Relaxed crystal structures

La8V7TcO32 (P1), relaxed in HSE06:
{"group": "P1", "cell": {"a": 8.335, "b": 9.975, "c": 9.896, "alpha": 85.4, "beta": 112.35, "gamma": 66.42}, "sites": [["La", "1a", 0.2798, 0.8324, 0.0127], ["La", "1a", 0.7369, 0.6515, 0.5035], ["La", "1a", 0.2212, 0.7636, 0.5815], ["La", "1a", 0.7824, 0.7336, 0.9235], ["La", "1a", 0.2918, 0.3286, 0.5178], ["La", "1a", 0.728, 0.1598, 0.9963], ["La", "1a", 0.2262, 0.2721, 0.0811], ["La", "1a", 0.8057, 0.224, 0.4266], ["Tc", "1a", 0.2417, -0.0066, 0.3242], ["V", "1a", 0.8069, 0.4849, 0.1826], ["V", "1a", 0.3119, 0.0707, 0.7699], ["V", "1a", 0.7106, 0.4163, 0.7486], ["V", "1a", 0.2073, 0.5125, 0.826], ["V", "1a", 0.8054, 0.9821, 0.6798], ["V", "1a", 0.3094, 0.5729, 0.2662], ["V", "1a", 0.6823, 0.9311, 0.2401], ["O", "1a", 0.6272, 0.6032, 0.7421], ["O", "1a", 0.3935, 0.882, 0.7818], ["O", "1a", 0.8884, 0.9715, 0.8676], ["O", "1a", 0.1241, 0.5228, 0.6378], ["O", "1a", 0.7293, 0.9065, 0.0888], ["O", "1a", 0.2523, 0.5864, 0.415], ["O", "1a", 0.7538, 0.8333, 0.6647], ["O", "1a", 0.2584, 0.6605, 0.8436], ["O", "1a", 0.0536, 0.0141, 0.3897], ["O", "1a", 0.9794, 0.4748, 0.1285], ["O", "1a", 0.4911, 0.1144, 0.784], ["O", "1a", 0.533, 0.3694, 0.732], ["O", "1a", 0.1332, 0.1902, 0.5973], ["O", "1a", 0.8927, 0.2981, 0.9204], ["O", "1a", 0.4091, 0.814, 0.4685], ["O", "1a", 0.6233, 0.6598, 0.0704], ["O", "1a", 0.6325, 0.1141, 0.2313], ["O", "1a", 0.3979, 0.3849, 0.2758], ["O", "1a", 0.8972, 0.4691, 0.3722], ["O", "1a", 0.0956, 0.0017, 0.1327], ["O", "1a", 0.7653, 0.4014, 0.5982], ["O", "1a", 0.2526, 0.0913, 0.9167], ["O", "1a", 0.7556, 0.3364, 0.1659], ["O", "1a", 0.2586, 0.1678, 0.334], ["O", "1a", 0.0263, 0.5265, 0.8702], ["O", "1a", 0.9868, 0.967, 0.6353], ["O", "1a", 0.4817, 0.6265, 0.2807], ["O", "1a", 0.4799, 0.9163, 0.2335], ["O", "1a", 0.1254, 0.6879, 0.0935], ["O", "1a", 0.8678, 0.8061, 0.4055], ["O", "1a", 0.388, 0.3404, 0.9467], ["O", "1a", 0.6259, 0.1541, 0.559]]}

La8V7WO32 (P1), relaxed in HSE06:
{"group": "P1", "cell": {"a": 8.334, "b": 9.983, "c": 9.92, "alpha": 85.72, "beta": 112.36, "gamma": 66.36}, "sites": [["La", "1a", 0.2798, 0.8324, 0.0127], ["La", "1a", 0.7477, 0.6504, 0.5175], ["La", "1a", 0.2178, 0.7549, 0.5992], ["La", "1a", 0.7866, 0.7312, 0.9301], ["La", "1a", 0.2772, 0.3428, 0.5267], ["La", "1a", 0.7049, 0.1713, 0.9974], ["La", "1a", 0.2147, 0.2793, 0.0782], ["La", "1a", 0.7792, 0.2374, 0.4337], ["W", "1a", 0.222, -0.0006, 0.3328], ["V", "1a", 0.8049, 0.4879, 0.1921], ["V", "1a", 0.2971, 0.0783, 0.7691], ["V", "1a", 0.7006, 0.4243, 0.7567], ["V", "1a", 0.2045, 0.5175, 0.8358], ["V", "1a", 0.7966, 0.9881, 0.6858], ["V", "1a", 0.3081, 0.5754, 0.2731], ["V", "1a", 0.6762, 0.9346, 0.244], ["O", "1a", 0.6145, 0.6117, 0.747], ["O", "1a", 0.3873, 0.8896, 0.7819], ["O", "1a", 0.8795, 0.9765, 0.8728], ["O", "1a", 0.1113, 0.5419, 0.6363], ["O", "1a", 0.7221, 0.9137, 0.0912], ["O", "1a", 0.2468, 0.5956, 0.4193], ["O", "1a", 0.7464, 0.8383, 0.6703], ["O", "1a", 0.2562, 0.6733, 0.8455], ["O", "1a", 0.041, 0.0234, 0.3926], ["O", "1a", 0.9818, 0.4739, 0.1428], ["O", "1a", 0.4698, 0.1312, 0.7845], ["O", "1a", 0.5169, 0.3836, 0.7374], ["O", "1a", 0.1186, 0.1947, 0.5956], ["O", "1a", 0.8763, 0.3043, 0.9283], ["O", "1a", 0.4032, 0.8214, 0.4665], ["O", "1a", 0.6231, 0.6611, 0.0757], ["O", "1a", 0.6295, 0.1161, 0.2411], ["O", "1a", 0.3947, 0.3862, 0.2881], ["O", "1a", 0.8938, 0.4766, 0.3805], ["O", "1a", 0.0962, 0.0063, 0.1399], ["O", "1a", 0.7569, 0.4052, 0.6073], ["O", "1a", 0.2351, 0.0964, 0.9145], ["O", "1a", 0.757, 0.3375, 0.1789], ["O", "1a", 0.2606, 0.162, 0.3443], ["O", "1a", 0.0118, 0.5206, 0.8718], ["O", "1a", 0.9733, 0.9755, 0.6358], ["O", "1a", 0.4863, 0.6218, 0.2913], ["O", "1a", 0.4744, 0.9187, 0.2348], ["O", "1a", 0.1276, 0.6883, 0.0984], ["O", "1a", 0.8629, 0.8111, 0.408], ["O", "1a", 0.3864, 0.341, 0.9672], ["O", "1a", 0.6146, 0.161, 0.5694]]}

La8V7WO32 (P1), relaxed in PBEsol:
{"group": "P1", "cell": {"a": 8.237, "b": 9.919, "c": 9.832, "alpha": 85.5, "beta": 112.77, "gamma": 67.12}, "sites": [["La", "1a", 0.2798, 0.8324, 0.0127], ["La", "1a", 0.732, 0.6538, 0.5018], ["La", "1a", 0.2087, 0.7559, 0.5832], ["La", "1a", 0.774, 0.7413, 0.9225], ["La", "1a", 0.2804, 0.3318, 0.5165], ["La", "1a", 0.715, 0.1595, 0.9946], ["La", "1a", 0.2222, 0.2708, 0.0801], ["La", "1a", 0.7812, 0.2323, 0.4189], ["W", "1a", 0.2372, -0.0114, 0.3238], ["V", "1a", 0.8015, 0.4867, 0.1827], ["V", "1a", 0.301, 0.0705, 0.7658], ["V", "1a", 0.7008, 0.4193, 0.7488], ["V", "1a", 0.1983, 0.5139, 0.8252], ["V", "1a", 0.7936, 0.9862, 0.675], ["V", "1a", 0.3028, 0.5729, 0.2636], ["V", "1a", 0.6751, 0.93, 0.238], ["O", "1a", 0.6169, 0.6067, 0.7455], ["O", "1a", 0.3799, 0.8807, 0.7781], ["O", "1a", 0.8851, 0.9708, 0.8666], ["O", "1a", 0.1143, 0.5283, 0.633], ["O", "1a", 0.7278, 0.9134, 0.0805], ["O", "1a", 0.245, 0.5854, 0.4143], ["O", "1a", 0.735, 0.8378, 0.6585], ["O", "1a", 0.253, 0.6635, 0.8445], ["O", "1a", 0.0444, 0.0176, 0.381], ["O", "1a", 0.9818, 0.4735, 0.1335], ["O", "1a", 0.483, 0.1148, 0.7748], ["O", "1a", 0.5181, 0.3723, 0.7322], ["O", "1a", 0.1174, 0.1911, 0.5917], ["O", "1a", 0.887, 0.2976, 0.9217], ["O", "1a", 0.3973, 0.8061, 0.4675], ["O", "1a", 0.6206, 0.6663, 0.0714], ["O", "1a", 0.6127, 0.1226, 0.2203], ["O", "1a", 0.3931, 0.3829, 0.274], ["O", "1a", 0.8931, 0.4656, 0.3762], ["O", "1a", 0.0894, 0.0073, 0.1254], ["O", "1a", 0.7522, 0.4054, 0.5942], ["O", "1a", 0.2507, 0.0885, 0.9202], ["O", "1a", 0.7435, 0.3387, 0.1612], ["O", "1a", 0.2566, 0.1632, 0.3386], ["O", "1a", 0.0131, 0.528, 0.8674], ["O", "1a", 0.9734, 0.9706, 0.624], ["O", "1a", 0.4801, 0.6261, 0.2779], ["O", "1a", 0.4676, 0.9178, 0.2559], ["O", "1a", 0.1188, 0.6906, 0.0883], ["O", "1a", 0.8685, 0.7952, 0.4054], ["O", "1a", 0.3784, 0.3394, 0.9435], ["O", "1a", 0.6138, 0.162, 0.5557]]}

La8OsV7O32 (P1), relaxed in HSE06:
{"group": "P1", "cell": {"a": 8.401, "b": 9.932, "c": 9.915, "alpha": 85.9, "beta": 112.85, "gamma": 66.27}, "sites": [["La", "1a", 0.2798, 0.8324, 0.0127], ["La", "1a", 0.7247, 0.6601, 0.4914], ["La", "1a", 0.2176, 0.7547, 0.5806], ["La", "1a", 0.7811, 0.7292, 0.9193], ["La", "1a", 0.2877, 0.3275, 0.5149], ["La", "1a", 0.7232, 0.1625, 0.9874], ["La", "1a", 0.2244, 0.2639, 0.0744], ["La", "1a", 0.7928, 0.2209, 0.4179], ["Os", "1a", 0.2165, 0.0069, 0.3263], ["V", "1a", 0.8085, 0.48, 0.1791], ["V", "1a", 0.3062, 0.0663, 0.7599], ["V", "1a", 0.7028, 0.4182, 0.7353], ["V", "1a", 0.2027, 0.5105, 0.8242], ["V", "1a", 0.8073, 0.9815, 0.6776], ["V", "1a", 0.3046, 0.5728, 0.2615], ["V", "1a", 0.6967, 0.9224, 0.2359], ["O", "1a", 0.6228, 0.6058, 0.7288], ["O", "1a", 0.3942, 0.8757, 0.7809], ["O", "1a", 0.8912, 0.9755, 0.8646], ["O", "1a", 0.119, 0.5198, 0.6358], ["O", "1a", 0.7473, 0.9026, 0.0853], ["O", "1a", 0.2488, 0.5838, 0.4107], ["O", "1a", 0.7578, 0.8309, 0.6647], ["O", "1a", 0.2535, 0.6595, 0.8414], ["O", "1a", 0.0227, -0.0072, 0.3614], ["O", "1a", 0.9841, 0.4674, 0.1303], ["O", "1a", 0.4824, 0.1137, 0.7762], ["O", "1a", 0.5244, 0.3734, 0.7225], ["O", "1a", 0.131, 0.1778, 0.5813], ["O", "1a", 0.884, 0.3036, 0.907], ["O", "1a", 0.3976, 0.8333, 0.4767], ["O", "1a", 0.6229, 0.6516, 0.0621], ["O", "1a", 0.6183, 0.1115, 0.2244], ["O", "1a", 0.398, 0.3849, 0.2684], ["O", "1a", 0.8919, 0.4717, 0.3666], ["O", "1a", 0.0925, 0.0361, 0.1221], ["O", "1a", 0.7577, 0.4014, 0.5859], ["O", "1a", 0.243, 0.092, 0.9037], ["O", "1a", 0.7615, 0.3275, 0.1656], ["O", "1a", 0.2844, 0.1577, 0.3354], ["O", "1a", 0.0267, 0.5222, 0.8715], ["O", "1a", 0.9839, 0.967, 0.6291], ["O", "1a", 0.4726, 0.631, 0.2785], ["O", "1a", 0.509, 0.8889, 0.2193], ["O", "1a", 0.1217, 0.6897, 0.0893], ["O", "1a", 0.8732, 0.8, 0.4083], ["O", "1a", 0.3857, 0.3379, 0.9421], ["O", "1a", 0.6254, 0.1535, 0.5576]]}

La8V7SbO32 (P1), no spin, relaxed in HSE06:
{"group": "P1", "cell": {"a": 8.405, "b": 9.963, "c": 9.95, "alpha": 85.73, "beta": 113.08, "gamma": 66.39}, "sites": [["La", "1a", 0.2798, 0.8324, 0.0127], ["La", "1a", 0.7293, 0.6594, 0.4911], ["La", "1a", 0.2212, 0.7538, 0.5881], ["La", "1a", 0.781, 0.7329, 0.9213], ["La", "1a", 0.2873, 0.3302, 0.5166], ["La", "1a", 0.7239, 0.1631, 0.9872], ["La", "1a", 0.2233, 0.2678, 0.0776], ["La", "1a", 0.7871, 0.2279, 0.4221], ["Sb", "1a", 0.2147, 0.0049, 0.3302], ["V", "1a", 0.8078, 0.4827, 0.1788], ["V", "1a", 0.3058, 0.0704, 0.763], ["V", "1a", 0.7046, 0.42, 0.7411], ["V", "1a", 0.2041, 0.5108, 0.8267], ["V", "1a", 0.8055, 0.9812, 0.6802], ["V", "1a", 0.3055, 0.5733, 0.2639], ["V", "1a", 0.693, 0.9258, 0.2391], ["O", "1a", 0.6213, 0.6055, 0.7392], ["O", "1a", 0.3923, 0.8811, 0.7774], ["O", "1a", 0.8847, 0.9726, 0.8674], ["O", "1a", 0.1215, 0.5231, 0.6379], ["O", "1a", 0.7429, 0.9065, 0.0891], ["O", "1a", 0.2518, 0.5861, 0.4135], ["O", "1a", 0.7551, 0.8319, 0.6638], ["O", "1a", 0.2577, 0.658, 0.8454], ["O", "1a", 0.0225, 0.0124, 0.3837], ["O", "1a", 0.9785, 0.474, 0.1259], ["O", "1a", 0.4821, 0.1174, 0.778], ["O", "1a", 0.5281, 0.3725, 0.7268], ["O", "1a", 0.1272, 0.1865, 0.5875], ["O", "1a", 0.8874, 0.3017, 0.9119], ["O", "1a", 0.4061, 0.8176, 0.4683], ["O", "1a", 0.6216, 0.6552, 0.0636], ["O", "1a", 0.6157, 0.1134, 0.2288], ["O", "1a", 0.394, 0.3856, 0.2716], ["O", "1a", 0.8949, 0.4744, 0.3665], ["O", "1a", 0.1031, 0.0199, 0.1232], ["O", "1a", 0.7575, 0.4064, 0.591], ["O", "1a", 0.249, 0.0913, 0.9095], ["O", "1a", 0.763, 0.3294, 0.1664], ["O", "1a", 0.2606, 0.1728, 0.3348], ["O", "1a", 0.0264, 0.524, 0.8717], ["O", "1a", 0.9882, 0.9645, 0.6406], ["O", "1a", 0.4784, 0.6242, 0.2778], ["O", "1a", 0.5083, 0.8887, 0.2285], ["O", "1a", 0.1217, 0.6906, 0.0919], ["O", "1a", 0.8761, 0.8041, 0.4096], ["O", "1a", 0.3865, 0.3383, 0.9444], ["O", "1a", 0.6249, 0.154, 0.5588]]}

La8RuV7O32 (P1), relaxed in HSE06:
{"group": "P1", "cell": {"a": 8.339, "b": 9.993, "c": 9.886, "alpha": 85.4, "beta": 112.41, "gamma": 66.29}, "sites": [["La", "1a", 0.2798, 0.8324, 0.0127], ["La", "1a", 0.7394, 0.6489, 0.5034], ["La", "1a", 0.2188, 0.7661, 0.5766], ["La", "1a", 0.7832, 0.7325, 0.922], ["La", "1a", 0.2939, 0.3301, 0.519], ["La", "1a", 0.7339, 0.1567, 0.9994], ["La", "1a", 0.2272, 0.2729, 0.0766], ["La", "1a", 0.8113, 0.2203, 0.4254], ["Ru", "1a", 0.2507, -0.0073, 0.324], ["V", "1a", 0.8081, 0.4845, 0.1815], ["V", "1a", 0.3151, 0.0699, 0.769], ["V", "1a", 0.713, 0.4146, 0.7475], ["V", "1a", 0.2095, 0.5131, 0.8246], ["V", "1a", 0.8057, 0.9817, 0.6785], ["V", "1a", 0.3114, 0.5709, 0.2651], ["V", "1a", 0.6821, 0.9304, 0.2391], ["O", "1a", 0.6301, 0.6021, 0.7388], ["O", "1a", 0.3963, 0.8819, 0.7791], ["O", "1a", 0.8904, 0.971, 0.8668], ["O", "1a", 0.1257, 0.5226, 0.6362], ["O", "1a", 0.7293, 0.9046, 0.0882], ["O", "1a", 0.2544, 0.5852, 0.4141], ["O", "1a", 0.7535, 0.8335, 0.663], ["O", "1a", 0.2592, 0.661, 0.8418], ["O", "1a", 0.0568, 0.0132, 0.3878], ["O", "1a", 0.9803, 0.4731, 0.1266], ["O", "1a", 0.4943, 0.1137, 0.7848], ["O", "1a", 0.535, 0.3688, 0.7313], ["O", "1a", 0.1364, 0.1904, 0.596], ["O", "1a", 0.8958, 0.2965, 0.9202], ["O", "1a", 0.4076, 0.8112, 0.4631], ["O", "1a", 0.6244, 0.6595, 0.069], ["O", "1a", 0.6325, 0.1132, 0.2295], ["O", "1a", 0.3977, 0.3833, 0.2745], ["O", "1a", 0.9005, 0.4688, 0.3713], ["O", "1a", 0.0971, -0.0051, 0.1353], ["O", "1a", 0.7685, 0.3983, 0.5977], ["O", "1a", 0.2545, 0.0904, 0.9155], ["O", "1a", 0.7568, 0.3362, 0.1654], ["O", "1a", 0.2578, 0.166, 0.3314], ["O", "1a", 0.0281, 0.5262, 0.8682], ["O", "1a", 0.9867, 0.967, 0.6334], ["O", "1a", 0.485, 0.623, 0.2797], ["O", "1a", 0.479, 0.9167, 0.2328], ["O", "1a", 0.1268, 0.6862, 0.0922], ["O", "1a", 0.8679, 0.8054, 0.4049], ["O", "1a", 0.3905, 0.3408, 0.9456], ["O", "1a", 0.6253, 0.1532, 0.5572]]}

La8CrV7O32 (P1), relaxed in HSE06:
{"group": "P1", "cell": {"a": 8.387, "b": 9.897, "c": 9.893, "alpha": 85.32, "beta": 113.15, "gamma": 66.78}, "sites": [["La", "1a", 0.2798, 0.8324, 0.0127], ["La", "1a", 0.719, 0.6681, 0.4881], ["La", "1a", 0.2194, 0.7643, 0.5812], ["La", "1a", 0.7797, 0.7366, 0.9178], ["La", "1a", 0.2791, 0.3322, 0.5126], ["La", "1a", 0.7207, 0.1675, 0.9885], ["La", "1a", 0.2206, 0.2616, 0.0828], ["La", "1a", 0.7809, 0.2359, 0.4174], ["Cr", "1a", 0.1975, 0.0134, 0.3236], ["V", "1a", 0.802, 0.4868, 0.1767], ["V", "1a", 0.3013, 0.0736, 0.7624], ["V", "1a", 0.6977, 0.4257, 0.7367], ["V", "1a", 0.1982, 0.5123, 0.8243], ["V", "1a", 0.8019, 0.9879, 0.6761], ["V", "1a", 0.3006, 0.5747, 0.2623], ["V", "1a", 0.6989, 0.9251, 0.2379], ["O", "1a", 0.6131, 0.6154, 0.7247], ["O", "1a", 0.3863, 0.8841, 0.775], ["O", "1a", 0.8872, 0.9791, 0.8649], ["O", "1a", 0.1137, 0.5208, 0.6356], ["O", "1a", 0.7525, 0.9088, 0.0884], ["O", "1a", 0.2465, 0.5911, 0.4115], ["O", "1a", 0.7497, 0.8378, 0.6617], ["O", "1a", 0.2506, 0.6624, 0.8391], ["O", "1a", 0.0194, 0.0214, 0.3655], ["O", "1a", 0.9803, 0.4728, 0.1313], ["O", "1a", 0.4785, 0.1202, 0.777], ["O", "1a", 0.5206, 0.379, 0.7232], ["O", "1a", 0.1202, 0.191, 0.5873], ["O", "1a", 0.8796, 0.3081, 0.9108], ["O", "1a", 0.3813, 0.8456, 0.4484], ["O", "1a", 0.6192, 0.6599, 0.0568], ["O", "1a", 0.6145, 0.1143, 0.2274], ["O", "1a", 0.3865, 0.3854, 0.2731], ["O", "1a", 0.8846, 0.4772, 0.3654], ["O", "1a", 0.1118, 0.0269, 0.1353], ["O", "1a", 0.7524, 0.4087, 0.5879], ["O", "1a", 0.2454, 0.0911, 0.9106], ["O", "1a", 0.7489, 0.3372, 0.1609], ["O", "1a", 0.2537, 0.1599, 0.3394], ["O", "1a", 0.0213, 0.526, 0.8714], ["O", "1a", 0.9774, 0.9749, 0.6272], ["O", "1a", 0.4763, 0.6234, 0.2768], ["O", "1a", 0.5204, 0.8798, 0.2228], ["O", "1a", 0.1185, 0.6936, 0.0884], ["O", "1a", 0.8797, 0.8053, 0.4119], ["O", "1a", 0.3813, 0.3392, 0.9441], ["O", "1a", 0.6183, 0.1607, 0.5566]]}

La8V7MoO32 (P1), relaxed in HSE06:
{"group": "P1", "cell": {"a": 8.393, "b": 9.937, "c": 9.915, "alpha": 85.77, "beta": 112.91, "gamma": 66.43}, "sites": [["La", "1a", 0.2798, 0.8324, 0.0127], ["La", "1a", 0.7262, 0.66, 0.4929], ["La", "1a", 0.2214, 0.754, 0.586], ["La", "1a", 0.7815, 0.731, 0.9215], ["La", "1a", 0.2863, 0.3278, 0.5137], ["La", "1a", 0.7222, 0.1632, 0.9875], ["La", "1a", 0.2238, 0.2634, 0.0799], ["La", "1a", 0.7875, 0.2264, 0.4211], ["Mo", "1a", 0.2099, 0.0054, 0.3278], ["V", "1a", 0.8076, 0.4813, 0.1801], ["V", "1a", 0.3049, 0.0682, 0.7615], ["V", "1a", 0.7028, 0.4193, 0.7395], ["V", "1a", 0.2029, 0.5095, 0.8263], ["V", "1a", 0.8063, 0.9811, 0.6795], ["V", "1a", 0.3044, 0.5736, 0.2636], ["V", "1a", 0.6945, 0.9241, 0.2391], ["O", "1a", 0.6204, 0.6062, 0.7345], ["O", "1a", 0.3928, 0.8778, 0.7804], ["O", "1a", 0.8874, 0.9737, 0.8669], ["O", "1a", 0.1201, 0.5197, 0.6378], ["O", "1a", 0.7454, 0.905, 0.0886], ["O", "1a", 0.2493, 0.5865, 0.413], ["O", "1a", 0.7565, 0.8308, 0.6655], ["O", "1a", 0.2552, 0.6582, 0.8434], ["O", "1a", 0.0203, 0.0048, 0.3716], ["O", "1a", 0.9818, 0.4712, 0.1305], ["O", "1a", 0.4811, 0.1156, 0.7773], ["O", "1a", 0.5255, 0.3726, 0.725], ["O", "1a", 0.1285, 0.1805, 0.5836], ["O", "1a", 0.8839, 0.3033, 0.9112], ["O", "1a", 0.3998, 0.829, 0.4701], ["O", "1a", 0.622, 0.6533, 0.0636], ["O", "1a", 0.6176, 0.1124, 0.2286], ["O", "1a", 0.3953, 0.3853, 0.2724], ["O", "1a", 0.8915, 0.4726, 0.3679], ["O", "1a", 0.1006, 0.0287, 0.1244], ["O", "1a", 0.7576, 0.4038, 0.5898], ["O", "1a", 0.244, 0.0918, 0.9065], ["O", "1a", 0.7622, 0.3279, 0.1668], ["O", "1a", 0.2686, 0.1641, 0.3352], ["O", "1a", 0.0257, 0.5227, 0.8726], ["O", "1a", 0.9858, 0.9661, 0.6351], ["O", "1a", 0.4756, 0.6275, 0.2791], ["O", "1a", 0.5074, 0.8896, 0.2246], ["O", "1a", 0.1216, 0.6907, 0.0912], ["O", "1a", 0.8743, 0.8015, 0.4103], ["O", "1a", 0.3857, 0.3372, 0.9448], ["O", "1a", 0.6249, 0.1534, 0.559]]}

La8TaV7O32 (P1), relaxed in HSE06:
{"group": "P1", "cell": {"a": 8.343, "b": 9.993, "c": 9.918, "alpha": 85.51, "beta": 112.5, "gamma": 66.42}, "sites": [["La", "1a", 0.2798, 0.8324, 0.0127], ["La", "1a", 0.7344, 0.6545, 0.4983], ["La", "1a", 0.2275, 0.755, 0.5881], ["La", "1a", 0.7828, 0.733, 0.9238], ["La", "1a", 0.2915, 0.3279, 0.5168], ["La", "1a", 0.7285, 0.1593, 0.9925], ["La", "1a", 0.2261, 0.2713, 0.0814], ["La", "1a", 0.7961, 0.2278, 0.4264], ["Ta", "1a", 0.2313, -0.0037, 0.329], ["V", "1a", 0.8074, 0.4837, 0.1818], ["V", "1a", 0.3106, 0.0703, 0.7684], ["V", "1a", 0.7098, 0.4171, 0.748], ["V", "1a", 0.208, 0.5106, 0.8272], ["V", "1a", 0.8066, 0.98, 0.6799], ["V", "1a", 0.3094, 0.5724, 0.2659], ["V", "1a", 0.6869, 0.9285, 0.2413], ["O", "1a", 0.6263, 0.6017, 0.7477], ["O", "1a", 0.394, 0.8818, 0.7804], ["O", "1a", 0.8869, 0.968, 0.8677], ["O", "1a", 0.1251, 0.523, 0.6388], ["O", "1a", 0.7332, 0.9065, 0.0893], ["O", "1a", 0.2541, 0.5843, 0.4155], ["O", "1a", 0.7528, 0.8328, 0.6624], ["O", "1a", 0.2613, 0.6574, 0.8461], ["O", "1a", 0.0431, 0.0161, 0.3892], ["O", "1a", 0.9795, 0.4743, 0.1279], ["O", "1a", 0.4885, 0.1153, 0.7814], ["O", "1a", 0.5329, 0.3692, 0.7314], ["O", "1a", 0.1306, 0.1884, 0.5954], ["O", "1a", 0.893, 0.2976, 0.9181], ["O", "1a", 0.4109, 0.8082, 0.4697], ["O", "1a", 0.6237, 0.6582, 0.0696], ["O", "1a", 0.629, 0.1125, 0.2327], ["O", "1a", 0.3994, 0.3848, 0.2746], ["O", "1a", 0.8975, 0.4696, 0.3708], ["O", "1a", 0.1002, 0.0082, 0.1271], ["O", "1a", 0.7618, 0.4051, 0.5963], ["O", "1a", 0.2544, 0.0899, 0.9163], ["O", "1a", 0.7588, 0.3336, 0.1664], ["O", "1a", 0.2642, 0.1695, 0.3359], ["O", "1a", 0.0275, 0.5254, 0.8716], ["O", "1a", 0.9902, 0.963, 0.639], ["O", "1a", 0.4821, 0.6245, 0.2792], ["O", "1a", 0.492, 0.9043, 0.2378], ["O", "1a", 0.1247, 0.6882, 0.0942], ["O", "1a", 0.8745, 0.805, 0.4064], ["O", "1a", 0.3887, 0.3384, 0.9463], ["O", "1a", 0.6285, 0.1537, 0.5604]]}

La8NbV7O32 (P1), relaxed in HSE06:
{"group": "P1", "cell": {"a": 8.368, "b": 9.977, "c": 9.924, "alpha": 85.55, "beta": 112.79, "gamma": 66.46}, "sites": [["La", "1a", 0.2798, 0.8324, 0.0127], ["La", "1a", 0.7303, 0.658, 0.4941], ["La", "1a", 0.2252, 0.7543, 0.5882], ["La", "1a", 0.7817, 0.7337, 0.9224], ["La", "1a", 0.2884, 0.329, 0.5159], ["La", "1a", 0.7253, 0.1613, 0.9898], ["La", "1a", 0.2249, 0.2689, 0.0812], ["La", "1a", 0.7895, 0.2302, 0.4241], ["Nb", "1a", 0.2209, 0.0005, 0.3295], ["V", "1a", 0.8066, 0.4838, 0.1802], ["V", "1a", 0.3074, 0.0709, 0.7658], ["V", "1a", 0.7069, 0.4189, 0.7453], ["V", "1a", 0.2056, 0.5106, 0.827], ["V", "1a", 0.805, 0.981, 0.6793], ["V", "1a", 0.3072, 0.5728, 0.265], ["V", "1a", 0.69, 0.9273, 0.2401], ["O", "1a", 0.6235, 0.6038, 0.7446], ["O", "1a", 0.3921, 0.8821, 0.778], ["O", "1a", 0.8849, 0.9695, 0.8672], ["O", "1a", 0.1225, 0.5232, 0.6383], ["O", "1a", 0.7381, 0.9072, 0.0888], ["O", "1a", 0.2527, 0.5848, 0.4146], ["O", "1a", 0.7512, 0.8334, 0.6616], ["O", "1a", 0.2596, 0.6574, 0.8458], ["O", "1a", 0.0339, 0.0168, 0.3866], ["O", "1a", 0.979, 0.474, 0.1278], ["O", "1a", 0.4842, 0.1171, 0.7792], ["O", "1a", 0.53, 0.3713, 0.7293], ["O", "1a", 0.127, 0.1884, 0.5921], ["O", "1a", 0.8901, 0.2992, 0.9158], ["O", "1a", 0.4042, 0.8127, 0.4653], ["O", "1a", 0.6225, 0.6579, 0.0665], ["O", "1a", 0.6235, 0.1131, 0.2311], ["O", "1a", 0.3961, 0.3852, 0.2732], ["O", "1a", 0.8951, 0.4719, 0.3689], ["O", "1a", 0.1023, 0.0125, 0.1271], ["O", "1a", 0.7586, 0.4068, 0.5938], ["O", "1a", 0.2518, 0.09, 0.9138], ["O", "1a", 0.7586, 0.3328, 0.1656], ["O", "1a", 0.2624, 0.1693, 0.3365], ["O", "1a", 0.0264, 0.525, 0.872], ["O", "1a", 0.9883, 0.9638, 0.6391], ["O", "1a", 0.4809, 0.6233, 0.2783], ["O", "1a", 0.5005, 0.8965, 0.2333], ["O", "1a", 0.1229, 0.6897, 0.0931], ["O", "1a", 0.8763, 0.8047, 0.4078], ["O", "1a", 0.3868, 0.3379, 0.9455], ["O", "1a", 0.6263, 0.1549, 0.5596]]}

La2TaNbO8 (I-4m2), no spin, relaxed in HSE06:
{"group": "I-4m2", "cell": {"a": 7.591, "c": 6.865}, "sites": [["La", "2a", 0, 0, 0], ["La", "2c", 0, 0.5, 0.25], ["Nb", "2b", 0, 0, 0.5], ["Ta", "2d", 0, 0.5, 0.75], ["O", "8i", 0.1838, 0, 0.6742], ["O", "8i", 0.3155, 0, 0.0751]]}
